Relaxed structures: P4/nmm HfSiS(001) on I4/mmm Ca4Bi2O(001)

9 cells of HfSiS(001) on 5 of Ca4Bi2O(001), with [010] along [2-10]; the film is strained by +0.1% and +0.1% in the plane and +0.1% along its normal. The learned potential PET-MAD placed the film on the substrate, for up to three pairs of terminations. DFT then relaxed up to 6 Å on each side of the interface, with the rest of the substrate held and the rest of the film rigid, and the same atoms of each slab alone.

The interface (30 Bi, 60 Ca, 36 Hf, 15 O, 36 S and 36 Si atoms), relaxed in r2SCAN+rVV10:
213
Lattice="4.7218 9.4436 0 -9.4436 4.7218 0 0 0 51.84" pbc="T T F"
Ca -4.724 4.722 6.501
Ca -0.003 4.722 6.501
Ca -4.724 9.444 6.501
Ca -0.003 9.444 6.501
Ca 4.719 9.444 6.501
Bi -2.367 2.361 6.645
Bi -7.089 7.083 6.645
Bi -2.367 7.083 6.645
Bi 2.355 7.083 6.645
Bi -2.367 11.805 6.645
Ca -0.001 2.36 9.028
Ca -7.085 4.721 9.027
O -4.723 4.72 8.963
Ca -2.363 4.721 9.027
O -0.001 4.72 8.963
Ca 2.358 4.721 9.027
Ca -4.722 7.082 9.028
Ca -0.001 7.082 9.028
O -4.723 9.442 8.963
Ca -2.363 9.443 9.027
O -0.001 9.442 8.963
Ca 2.358 9.443 9.027
O 4.721 9.442 8.963
Ca -4.722 11.803 9.028
Ca -0.001 11.803 9.028
Bi -2.361 2.361 11.346
Bi -7.083 7.083 11.346
Bi -2.361 7.083 11.346
Bi 2.361 7.083 11.346
Bi -2.361 11.805 11.346
Ca 0 0 11.717
Ca -4.722 4.722 11.717
Ca 0 4.722 11.717
Ca -4.722 9.444 11.717
Ca 0 9.444 11.717
Ca -2.361 2.361 14.575
Ca -7.083 7.083 14.575
Ca -2.361 7.083 14.575
Ca 2.361 7.083 14.575
Ca -2.361 11.805 14.575
Bi 0 0 14.946
Bi -4.722 4.722 14.946
Bi 0 4.722 14.946
Bi -4.722 9.444 14.946
Bi 0 9.444 14.946
Ca -4.722 2.361 17.263
O -2.361 2.361 17.263
Ca 0 2.361 17.263
Ca -7.083 4.722 17.263
Ca -2.361 4.722 17.263
Ca 2.361 4.722 17.263
O -7.083 7.083 17.263
Ca -4.722 7.083 17.263
O -2.361 7.083 17.263
Ca 0 7.083 17.263
O 2.361 7.083 17.263
Ca -2.361 9.444 17.263
Ca 2.361 9.444 17.263
Ca -4.722 11.805 17.263
O -2.361 11.805 17.263
Bi 0 0 19.579
Bi -4.722 4.722 19.579
Bi 0 4.722 19.579
Bi -4.722 9.444 19.579
Bi 0 9.444 19.579
Ca -2.361 2.361 19.95
Ca -7.083 7.083 19.95
Ca -2.361 7.083 19.95
Ca 2.361 7.083 19.95
Ca -2.361 11.805 19.95
Ca 0 0 22.808
Ca -4.722 4.722 22.808
Ca 0 4.722 22.808
Ca -4.722 9.444 22.808
Ca 0 9.444 22.808
Bi -2.361 2.361 23.18
Bi -7.083 7.083 23.18
Bi -2.361 7.083 23.18
Bi 2.361 7.083 23.18
Bi -2.361 11.805 23.18
O -4.72 4.723 25.271
O -4.72 9.441 25.267
O 0.003 4.722 25.413
O -0.002 9.445 25.405
Ca -4.725 2.371 25.505
Ca 0.005 2.382 25.484
Ca -7.05 4.72 25.475
Ca -2.381 4.733 25.485
Ca -4.71 7.09 25.488
Ca -0.008 7.073 25.483
Ca -7.065 9.437 25.505
Ca -2.365 9.436 25.486
Ca 2.341 9.449 25.486
Ca -4.723 11.775 25.478
O -0.001 -0.001 25.581
Bi -2.372 2.405 27.809
Bi -7.032 7.068 27.811
Bi 2.343 7.069 27.816
Bi -2.368 11.781 27.822
Bi -2.369 7.092 27.866
Ca -9.427 4.731 28.093
Ca -0.076 4.685 28.316
Ca 0.049 9.338 28.326
Ca -4.805 4.791 28.516
Ca -4.623 9.552 28.525
S -6.011 3.3 31.109
S -9.243 4.814 31.059
S -1.312 4.805 31.075
S -4.524 6.346 31.086
S -7.694 8.02 31.142
S 0.204 8.019 31.076
S -2.984 9.531 31.086
S -6.019 11.042 31.122
S -2.982 1.621 31.159
Hf -0.577 2.456 32.112
Hf -3.713 4.015 32.141
Hf -6.868 5.613 32.104
Hf 1.017 5.601 32.127
Hf -2.149 7.176 32.061
Hf 2.568 8.748 32.106
Hf -0.569 10.339 32.138
Hf -3.715 11.892 32.096
Hf -5.307 8.746 32.156
Si -1.361 0.875 34.227
Si -4.508 2.455 34.245
Si -2.141 3.239 34.237
Si -7.654 4.031 34.221
Si 0.213 4.031 34.233
Si -5.294 4.818 34.233
Si -2.925 5.607 34.223
Si -8.446 6.39 34.227
Si -0.576 6.397 34.219
Si -6.086 7.17 34.24
Si 1.791 7.179 34.231
Si -3.714 7.954 34.227
Si -1.368 8.746 34.223
Si -6.87 9.539 34.246
Si 0.999 9.534 34.236
Si -4.503 10.325 34.236
Si -2.15 11.115 34.231
Si -5.29 12.681 34.222
Hf -2.934 1.667 36.377
Hf -6.081 3.241 36.377
Hf -9.229 4.815 36.377
Hf -1.36 4.815 36.377
Hf -4.508 6.389 36.377
Hf -7.655 7.963 36.377
Hf 0.214 7.963 36.377
Hf -2.934 9.537 36.377
Hf -6.081 11.111 36.377
S -0.573 2.454 37.267
S -3.721 4.028 37.267
S -6.868 5.602 37.267
S 1.001 5.602 37.267
S -2.147 7.176 37.267
S -5.295 8.75 37.267
S 2.575 8.75 37.267
S -0.573 10.324 37.267
S -3.721 11.898 37.267
S -2.934 1.667 39.203
S -6.081 3.241 39.203
S -9.229 4.815 39.203
S -1.36 4.815 39.203
S -4.508 6.389 39.203
S -7.655 7.963 39.203
S 0.214 7.963 39.203
S -2.934 9.537 39.203
S -6.081 11.111 39.203
Hf -0.573 2.454 40.093
Hf -3.721 4.028 40.093
Hf -6.868 5.602 40.093
Hf 1.001 5.602 40.093
Hf -2.147 7.176 40.093
Hf -5.295 8.75 40.093
Hf 2.575 8.75 40.093
Hf -0.573 10.324 40.093
Hf -3.721 11.898 40.093
Si -1.361 0.882 42.218
Si -4.509 2.456 42.218
Si -2.147 3.243 42.219
Si -7.657 4.029 42.218
Si 0.213 4.029 42.218
Si -5.295 4.817 42.219
Si -2.935 5.603 42.218
Si -8.443 6.391 42.219
Si -0.573 6.391 42.219
Si -6.083 7.177 42.218
Si 1.787 7.177 42.218
Si -3.721 7.965 42.219
Si -1.361 8.751 42.218
Si -6.869 9.539 42.219
Si 1.001 9.539 42.219
Si -4.509 10.325 42.218
Si -2.147 11.113 42.219
Si -5.295 12.686 42.219
Hf -2.934 1.668 44.334
Hf -6.082 3.242 44.334
Hf -9.229 4.816 44.334
Hf -1.36 4.816 44.334
Hf -4.508 6.39 44.334
Hf -7.656 7.964 44.334
Hf 0.214 7.964 44.334
Hf -2.934 9.538 44.334
Hf -6.082 11.112 44.334
S -0.573 2.455 45.312
S -3.721 4.029 45.312
S -6.869 5.603 45.312
S 1 5.603 45.312
S -2.147 7.177 45.312
S -5.295 8.751 45.312
S 2.575 8.751 45.312
S -0.573 10.325 45.312
S -3.721 11.899 45.312

The strained slab of P4/nmm HfSiS(001) alone (36 Hf, 36 S and 36 Si atoms), relaxed in r2SCAN+rVV10:
108
Lattice="4.7218 9.4436 0 -9.4436 4.7218 0 0 0 28" pbc="T T F"
S -2.93 1.667 6.888
S -6.078 3.241 6.888
S -9.226 4.815 6.888
S -1.356 4.815 6.888
S -4.504 6.389 6.888
S -7.652 7.963 6.888
S 0.218 7.963 6.888
S -2.93 9.537 6.888
S -6.078 11.111 6.888
Hf -0.569 2.454 7.868
Hf -3.717 4.028 7.868
Hf -6.865 5.602 7.868
Hf 1.005 5.602 7.868
Hf -2.143 7.176 7.868
Hf -5.291 8.75 7.868
Hf 2.579 8.75 7.868
Hf -0.569 10.324 7.868
Hf -3.717 11.898 7.868
Si -1.356 0.88 9.998
Si -4.504 2.454 9.998
Si -2.143 3.241 9.998
Si -7.652 4.028 9.998
Si 0.218 4.028 9.998
Si -5.291 4.815 9.998
Si -2.93 5.602 9.998
Si -8.439 6.389 9.998
Si -0.569 6.389 9.998
Si -6.078 7.176 9.998
Si 1.792 7.176 9.998
Si -3.717 7.963 9.998
Si -1.356 8.75 9.998
Si -6.865 9.537 9.998
Si 1.005 9.536 9.998
Si -4.504 10.324 9.998
Si -2.143 11.111 9.998
Si -5.291 12.684 9.998
Hf -2.93 1.667 12.142
Hf -6.078 3.241 12.142
Hf -9.226 4.814 12.142
Hf -1.356 4.814 12.142
Hf -4.504 6.388 12.142
Hf -7.652 7.962 12.142
Hf 0.218 7.962 12.142
Hf -2.93 9.536 12.142
Hf -6.078 11.11 12.142
S -0.569 2.454 13.032
S -3.717 4.027 13.032
S -6.865 5.601 13.032
S 1.005 5.601 13.032
S -2.143 7.175 13.032
S -5.291 8.749 13.032
S 2.579 8.749 13.032
S -0.569 10.323 13.032
S -3.717 11.897 13.032
S -2.93 1.667 14.968
S -6.078 3.241 14.968
S -9.226 4.814 14.968
S -1.356 4.814 14.968
S -4.504 6.388 14.968
S -7.652 7.962 14.968
S 0.218 7.962 14.968
S -2.93 9.536 14.968
S -6.078 11.11 14.968
Hf -0.569 2.454 15.858
Hf -3.717 4.027 15.858
Hf -6.865 5.601 15.858
Hf 1.005 5.601 15.858
Hf -2.143 7.175 15.858
Hf -5.291 8.749 15.858
Hf 2.579 8.749 15.858
Hf -0.569 10.323 15.858
Hf -3.717 11.897 15.858
Si -1.357 0.881 17.983
Si -4.505 2.455 17.983
Si -2.143 3.242 17.984
Si -7.653 4.029 17.983
Si 0.217 4.029 17.983
Si -5.291 4.816 17.984
Si -2.931 5.603 17.983
Si -8.439 6.39 17.984
Si -0.57 6.39 17.984
Si -6.079 7.177 17.983
Si 1.791 7.177 17.983
Si -3.717 7.964 17.984
Si -1.357 8.751 17.983
Si -6.865 9.538 17.984
Si 1.004 9.538 17.984
Si -4.505 10.325 17.983
Si -2.143 11.112 17.984
Si -5.291 12.686 17.984
Hf -2.93 1.668 20.099
Hf -6.078 3.242 20.099
Hf -9.226 4.816 20.099
Hf -1.356 4.816 20.099
Hf -4.504 6.39 20.099
Hf -7.652 7.964 20.099
Hf 0.218 7.964 20.099
Hf -2.93 9.537 20.099
Hf -6.078 11.111 20.099
S -0.57 2.454 21.076
S -3.718 4.029 21.076
S -6.865 5.602 21.076
S 1.004 5.602 21.076
S -2.144 7.176 21.076
S -5.292 8.75 21.076
S 2.578 8.75 21.076
S -0.57 10.324 21.076
S -3.718 11.898 21.076
